Relaxed crystal structures

BC2N (Cm), relaxed in r2SCAN:
{"group": "Cm", "cell": {"a": 7.04, "b": 7.467, "c": 4.296, "beta": 100.95}, "sites": [["C", "2a", 0, 0, 0], ["C", "2a", -0.0001, 0, 0.3373], ["C", "4b", -0.0008, 0.1637, 0.5095], ["C", "4b", -0.0005, 0.1623, 0.8368], ["B", "4b", -0.0029, 0.3334, 0.02], ["N", "4b", -0.0025, 0.3302, 0.356], ["B", "2a", 0.4969, 0, 0.5269], ["N", "2a", 0.4963, 0, 0.8582]]}

B5C2N5 (Cm), relaxed in r2SCAN:
{"group": "Cm", "cell": {"a": 7.059, "b": 22.472, "c": 4.319, "beta": 101.83}, "sites": [["C", "2a", 0, 0, 0], ["C", "2a", 0.0001, 0, 0.3373], ["C", "4b", -0.0003, 0.0541, 0.5098], ["C", "4b", -0.0001, 0.054, 0.8366], ["B", "4b", -0.0013, 0.1111, 0.0202], ["N", "4b", -0.0011, 0.1092, 0.3561], ["B", "4b", -0.0022, 0.1655, 0.5254], ["N", "4b", -0.0021, 0.1667, 0.8577], ["B", "4b", -0.0032, 0.2222, 0.0236], ["N", "4b", -0.0029, 0.2212, 0.3571], ["B", "4b", -0.0041, 0.2772, 0.5231], ["N", "4b", -0.0039, 0.2776, 0.8568], ["B", "4b", -0.0057, 0.3333, 0.0227], ["N", "4b", -0.0052, 0.3329, 0.3564], ["B", "4b", -0.0075, 0.3888, 0.5223], ["N", "4b", -0.0074, 0.3887, 0.8558], ["B", "4b", -0.0097, 0.4445, 0.0218], ["N", "4b", -0.0096, 0.4443, 0.3553], ["B", "2a", 0.49, 0, 0.5219], ["N", "2a", 0.4901, 0, 0.8552]]}

B5C2N5 (Pmma), relaxed in r2SCAN:
{"group": "Pmma", "cell": {"a": 6.938, "b": 22.47, "c": 4.319}, "sites": [["C", "2e", 0.25, 0, 0.9789], ["C", "2e", 0.25, 0, 0.3158], ["C", "4k", 0.25, 0.0541, 0.4886], ["C", "4k", 0.25, 0.054, 0.8153], ["B", "4k", 0.25, 0.111, -0.0006], ["N", "4k", 0.25, 0.1092, 0.3351], ["B", "4k", 0.25, 0.1654, 0.5046], ["N", "4k", 0.25, 0.1667, 0.837], ["B", "4k", 0.25, 0.2221, 0.0031], ["N", "4k", 0.25, 0.2212, 0.3365], ["B", "4k", 0.25, 0.2771, 0.5028], ["N", "4k", 0.25, 0.2776, 0.8363], ["B", "4k", 0.25, 0.3331, 0.0027], ["N", "4k", 0.25, 0.3329, 0.3363], ["B", "4k", 0.25, 0.3886, 0.5026], ["N", "4k", 0.25, 0.3887, 0.8362], ["B", "4k", 0.25, 0.4444, 0.0026], ["N", "4k", 0.25, 0.4443, 0.3362], ["B", "2f", 0.25, 0.5, 0.5026], ["N", "2f", 0.25, 0.5, 0.8362]]}

B7C4N7 (Cc), relaxed in r2SCAN:
{"group": "Cc", "cell": {"a": 7.077, "b": 22.457, "c": 4.313, "beta": 101.9}, "sites": [["C", "4a", 0, 0.0266, 0], ["C", "4a", 0.0001, 0.028, 0.3342], ["C", "4a", -0.0006, 0.0822, 0.5074], ["C", "4a", -0.0004, 0.081, 0.8333], ["B", "4a", -0.0018, 0.1383, 0.0169], ["N", "4a", -0.0017, 0.137, 0.3534], ["B", "4a", -0.003, 0.1933, 0.5223], ["N", "4a", -0.0029, 0.1941, 0.8547], ["B", "4a", -0.0044, 0.2498, 0.0203], ["N", "4a", -0.0042, 0.2489, 0.3539], ["B", "4a", -0.0062, 0.305, 0.5195], ["N", "4a", -0.0058, 0.3052, 0.8534], ["B", "4a", -0.0082, 0.361, 0.0191], ["N", "4a", -0.0082, 0.3606, 0.3527], ["B", "4a", -0.0108, 0.4165, 0.5184], ["N", "4a", -0.0107, 0.4165, 0.852], ["B", "4a", -0.0116, 0.4723, 0.0184], ["N", "4a", -0.0115, 0.4721, 0.3519]]}

B5C2N5 (Pmma), relaxed in r2SCAN:
{"group": "Pmma", "cell": {"a": 7.037, "b": 22.473, "c": 4.319}, "sites": [["C", "2e", 0.25, 0, 0.8125], ["C", "2e", 0.25, 0, 0.1497], ["C", "4k", 0.25, 0.054, 0.3223], ["C", "4k", 0.25, 0.0539, 0.6488], ["B", "4k", 0.25, 0.1109, 0.8327], ["N", "4k", 0.25, 0.1092, 0.1685], ["B", "4k", 0.25, 0.1654, 0.3378], ["N", "4k", 0.25, 0.1667, 0.6701], ["B", "4k", 0.25, 0.2221, 0.8362], ["N", "4k", 0.25, 0.2211, 0.1696], ["B", "4k", 0.25, 0.277, 0.3359], ["N", "4k", 0.25, 0.2775, 0.6694], ["B", "4k", 0.25, 0.3331, 0.8358], ["N", "4k", 0.25, 0.3328, 0.1694], ["B", "4k", 0.25, 0.3886, 0.3357], ["N", "4k", 0.25, 0.3887, 0.6693], ["B", "4k", 0.25, 0.4444, 0.8357], ["N", "4k", 0.25, 0.4443, 0.1693], ["B", "2f", 0.25, 0.5, 0.3357], ["N", "2f", 0.25, 0.5, 0.6693]]}

B5C2N5 (P2/c), relaxed in r2SCAN:
{"group": "P2/c", "cell": {"a": 22.465, "b": 4.319, "c": 7.384, "beta": 108.51}, "sites": [["C", "2e", 0, 0.0593, 0.25], ["C", "2e", 0, 0.3966, 0.25], ["C", "4g", 0.0549, 0.5692, 0.259], ["C", "4g", 0.0549, 0.8958, 0.2597], ["B", "4g", 0.1126, 0.0799, 0.266], ["N", "4g", 0.1109, 0.4155, 0.2664], ["B", "4g", 0.1673, 0.585, 0.2691], ["N", "4g", 0.1688, 0.9173, 0.2703], ["B", "4g", 0.224, 0.0835, 0.2694], ["N", "4g", 0.2232, 0.4169, 0.2695], ["B", "4g", 0.2788, 0.5833, 0.2672], ["N", "4g", 0.2793, 0.9168, 0.2675], ["B", "4g", 0.3345, 0.0833, 0.2638], ["N", "4g", 0.3343, 0.4168, 0.264], ["B", "4g", 0.3896, 0.5832, 0.2596], ["N", "4g", 0.3897, 0.9168, 0.2596], ["B", "4g", 0.4449, 0.0832, 0.2549], ["N", "4g", 0.4448, 0.4168, 0.2549], ["B", "2f", 0.5, 0.5832, 0.25], ["N", "2f", 0.5, 0.9168, 0.25]]}

B5C2N5 (P2/c), relaxed in r2SCAN:
{"group": "P2/c", "cell": {"a": 22.469, "b": 4.319, "c": 8.533, "beta": 124.98}, "sites": [["C", "2e", 0, 0.8096, 0.25], ["C", "2e", 0, 0.1471, 0.25], ["C", "4g", 0.0556, 0.3195, 0.257], ["C", "4g", 0.0556, 0.6462, 0.2576], ["B", "4g", 0.1137, 0.8303, 0.2625], ["N", "4g", 0.112, 0.166, 0.2629], ["B", "4g", 0.1686, 0.3358, 0.2646], ["N", "4g", 0.1702, 0.668, 0.2662], ["B", "4g", 0.2253, 0.8343, 0.2651], ["N", "4g", 0.2245, 0.1676, 0.2653], ["B", "4g", 0.2799, 0.334, 0.263], ["N", "4g", 0.2804, 0.6675, 0.2631], ["B", "4g", 0.3353, 0.834, 0.2601], ["N", "4g", 0.3351, 0.1675, 0.2602], ["B", "4g", 0.3901, 0.3339, 0.2569], ["N", "4g", 0.3902, 0.6675, 0.2569], ["B", "4g", 0.4451, 0.8339, 0.2535], ["N", "4g", 0.4451, 0.1675, 0.2535], ["B", "2f", 0.5, 0.3339, 0.25], ["N", "2f", 0.5, 0.6675, 0.25]]}

B5C2N5 (P-1), relaxed in r2SCAN:
{"group": "P-1", "cell": {"a": 22.467, "b": 4.319, "c": 8.162, "alpha": 105.32, "beta": 116.29, "gamma": 90}, "sites": [["C", "2i", 0.0144, 0.1861, 0.253], ["C", "2i", 0.0143, 0.5234, 0.2528], ["C", "2i", 0.0696, 0.6997, 0.2603], ["C", "2i", 0.9589, 0.6917, 0.2443], ["C", "2i", 0.0696, 0.0268, 0.2613], ["C", "2i", 0.959, 0.0182, 0.244], ["B", "2i", 0.1274, 0.2131, 0.2656], ["B", "2i", 0.9009, 0.1989, 0.237], ["N", "2i", 0.1257, 0.5489, 0.2661], ["N", "2i", 0.9026, 0.5342, 0.2366], ["B", "2i", 0.1821, 0.7192, 0.2674], ["B", "2i", 0.8459, 0.7025, 0.2335], ["N", "2i", 0.1835, 0.0519, 0.2683], ["N", "2i", 0.8443, 0.0337, 0.2316], ["B", "2i", 0.2387, 0.2174, 0.2668], ["B", "2i", 0.789, 0.2002, 0.2321], ["N", "2i", 0.2378, 0.5508, 0.2669], ["N", "2i", 0.7899, 0.5334, 0.2318], ["B", "2i", 0.2933, 0.7159, 0.2644], ["B", "2i", 0.7343, 0.7009, 0.2339], ["N", "2i", 0.2938, 0.0495, 0.2645], ["N", "2i", 0.7338, 0.0343, 0.2338], ["B", "2i", 0.3488, 0.2143, 0.2611], ["B", "2i", 0.6787, 0.2023, 0.237], ["N", "2i", 0.3485, 0.5479, 0.2612], ["N", "2i", 0.679, 0.5358, 0.2369], ["B", "2i", 0.4037, 0.7124, 0.2573], ["B", "2i", 0.6239, 0.7041, 0.2407], ["N", "2i", 0.4038, 0.0459, 0.2573], ["N", "2i", 0.6237, 0.0377, 0.2407], ["B", "2i", 0.4588, 0.2103, 0.2532], ["B", "2i", 0.5687, 0.2062, 0.2448], ["N", "2i", 0.4587, 0.5439, 0.2532], ["N", "2i", 0.5688, 0.5397, 0.2448], ["B", "2i", 0.5138, 0.7082, 0.249], ["N", "2i", 0.5138, 0.0418, 0.249]]}
